Relaxed crystal structures

Ni2B (Fm-3m), relaxed in r2SCAN:
{"group": "Fm-3m", "cell": {"a": 4.816}, "sites": [["Ni", "8c", 0.25, 0.25, 0.25], ["B", "4a", 0, 0, 0]]}

Ni2B (Cmce), relaxed in r2SCAN:
{"group": "Cmce", "cell": {"a": 9.127, "b": 4.85, "c": 4.86}, "sites": [["B", "8d", 0.1136, 0, 0], ["Ni", "8e", 0.25, 0.2114, 0.25], ["Ni", "8f", 0, 0.3313, 0.1707]]}

NiB (Pnma), relaxed in revTPSS:
{"group": "Pnma", "cell": {"a": 5.42, "b": 2.947, "c": 3.929}, "sites": [["Ni", "4c", 0.1789, 0.25, 0.1174], ["B", "4c", 0.0348, 0.25, 0.6179]]}

Ni4B3 (C2221), relaxed in r2SCAN:
{"group": "C222_1", "cell": {"a": 6.282, "b": 4.864, "c": 7.661}, "sites": [["Ni", "4a", 0.0108, 0, 0], ["Ni", "4a", 0.6031, 0, 0], ["Ni", "8c", 0.198, 0.3211, 0.2926], ["B", "8c", 0.1918, 0.6744, 0.4393], ["B", "4b", 0, 0.6684, 0.25]]}

Ni4B3 (P21/c), relaxed in r2SCAN:
{"group": "P2_1/c", "cell": {"a": 8.072, "b": 3.999, "c": 7.709, "beta": 110.46}, "sites": [["Ni", "4e", 0.0116, 0.3754, 0.1507], ["Ni", "4e", 0.5076, 0.8741, 0.1539], ["Ni", "4e", 0.7122, 0.3639, 0.1713], ["Ni", "4e", 0.2106, 0.1284, 0.9915], ["B", "4e", 0.0598, 0.871, 0.1081], ["B", "4e", 0.4413, 0.3803, 0.0643], ["B", "4e", 0.2475, 0.6185, 0.0833]]}

Ni17B8 (Fm-3m), relaxed in revTPSS:
{"group": "Fm-3m", "cell": {"a": 9.744}, "sites": [["Ni", "4a", 0, 0, 0], ["Ni", "32f", 0.1321, 0.1321, 0.1321], ["Ni", "32f", 0.3772, 0.3772, 0.3772], ["B", "24e", 0.2469, 0, 0], ["B", "8c", 0.25, 0.25, 0.25]]}

Ni21B20 (C2/m), relaxed in r2SCAN:
{"group": "C2/m", "cell": {"a": 5.947, "b": 5.734, "c": 19.779, "beta": 94.31}, "sites": [["Ni", "2a", 0, 0, 0], ["Ni", "8j", 0.2689, 0.2498, 0.075], ["Ni", "8j", 0.0455, 0.2487, 0.1823], ["Ni", "4i", 0.3154, 0, 0.2585], ["Ni", "4i", 0.8137, 0, 0.2585], ["Ni", "4i", 0.0919, 0, 0.3683], ["Ni", "4i", 0.5917, 0, 0.3682], ["Ni", "8j", 0.361, 0.2501, 0.4453], ["B", "4i", 0.025, 0, 0.1], ["B", "4i", 0.5257, 0, 0.1018], ["B", "4i", 0.2885, 0, 0.1517], ["B", "4i", 0.7875, 0, 0.1517], ["B", "8j", 0.0719, 0.2497, 0.2883], ["B", "8j", 0.3345, 0.2501, 0.3387], ["B", "4i", 0.1186, 0, 0.4747], ["B", "4i", 0.6186, 0, 0.4747]]}

Ni31B30 (C2/m), relaxed in r2SCAN:
{"group": "C2/m", "cell": {"a": 6.466, "b": 38.953, "c": 4.131, "beta": 106.56}, "sites": [["Ni", "2a", 0, 0, 0], ["Ni", "4h", 0, 0.0352, 0.5], ["Ni", "8j", 0.3446, 0.0339, 0.1756], ["Ni", "4h", 0, 0.4107, 0.5], ["Ni", "8j", 0.8324, 0.0893, 0.1673], ["Ni", "4g", 0, 0.3723, 0], ["Ni", "8j", 0.1668, 0.1278, 0.3329], ["Ni", "4g", 0, 0.1833, 0], ["Ni", "8j", 0.3333, 0.1834, 0.6662], ["Ni", "4h", 0, 0.2223, 0.5], ["Ni", "8j", 0.3333, 0.2223, 0.1664], ["B", "4g", 0, 0.0496, 0], ["B", "8j", 0.3335, 0.0481, 0.669], ["B", "4g", 0, 0.4264, 0], ["B", "8j", 0.1705, 0.0738, 0.3358], ["B", "4h", 0, 0.3571, 0.5], ["B", "8j", 0.833, 0.1429, 0.1669], ["B", "4h", 0, 0.1685, 0.5], ["B", "8j", 0.3337, 0.1684, 0.1666], ["B", "4g", 0, 0.2372, 0], ["B", "8j", 0.3334, 0.2372, 0.6666]]}

Ni37B36 (C2), relaxed in r2SCAN:
{"group": "C2", "cell": {"a": 6.663, "b": 21.929, "c": 8.504, "beta": 109.17}, "sites": [["Ni", "2a", 0, 0, 0], ["Ni", "4c", 0.2126, 0.044, 0.2179], ["Ni", "2a", 0, 0.5404, 0], ["Ni", "2b", 0, 0.54, 0.5], ["Ni", "4c", 0.8402, 0.041, 0.3424], ["Ni", "4c", 0.3325, 0.1354, 0.0824], ["Ni", "4c", -0.0022, 0.1368, 0.2492], ["Ni", "4c", 0.6697, 0.1393, 0.413], ["Ni", "2a", 0, 0.204, 0], ["Ni", "2b", 0, 0.2062, 0.5], ["Ni", "4c", 0.3359, 0.2055, 0.8369], ["Ni", "4c", 0.332, 0.2062, 0.3317], ["Ni", "4c", 0.1702, 0.3027, 0.9196], ["Ni", "4c", 0.4992, 0.3023, 0.2467], ["Ni", "4c", 0.1642, 0.3017, 0.4185], ["Ni", "2a", 0, 0.8747, 0], ["Ni", "2b", 0, 0.8682, 0.5], ["Ni", "4c", 0.3396, 0.8676, 0.8261], ["Ni", "4c", 0.3319, 0.8705, 0.3303], ["Ni", "4c", 0.2115, 0.9641, 0.8781], ["Ni", "4c", 0.5039, 0.9678, 0.2594], ["Ni", "4c", 0.1687, 0.9676, 0.4211], ["B", "4c", 0.1654, 0.062, 0.9134], ["B", "4c", 0.512, 0.0666, 0.2569], ["B", "4c", 0.1727, 0.0682, 0.4274], ["B", "2a", 0, 0.1033, 0], ["B", "2b", 0, 0.1132, 0.5], ["B", "4c", 0.3303, 0.1097, 0.8351], ["B", "4c", 0.3466, 0.1154, 0.3474], ["B", "4c", 0.3323, 0.231, 0.0826], ["B", "4c", -0.0026, 0.2311, 0.2481], ["B", "4c", 0.6655, 0.2326, 0.415], ["B", "4c", 0.1636, 0.2753, 0.165], ["B", "4c", 0.8319, 0.2759, 0.3311], ["B", "2a", 0, 0.7774, 0], ["B", "2b", 0, 0.7757, 0.5], ["B", "4c", 0.3281, 0.8987, 0.0818], ["B", "4c", -0.0026, 0.8963, 0.2552], ["B", "4c", 0.6648, 0.8952, 0.4219], ["B", "4c", 0.1688, 0.9438, 0.1773], ["B", "4c", 0.8365, 0.94, 0.3497], ["B", "2a", 0, 0.4381, 0], ["B", "2b", 0, 0.442, 0.5]]}
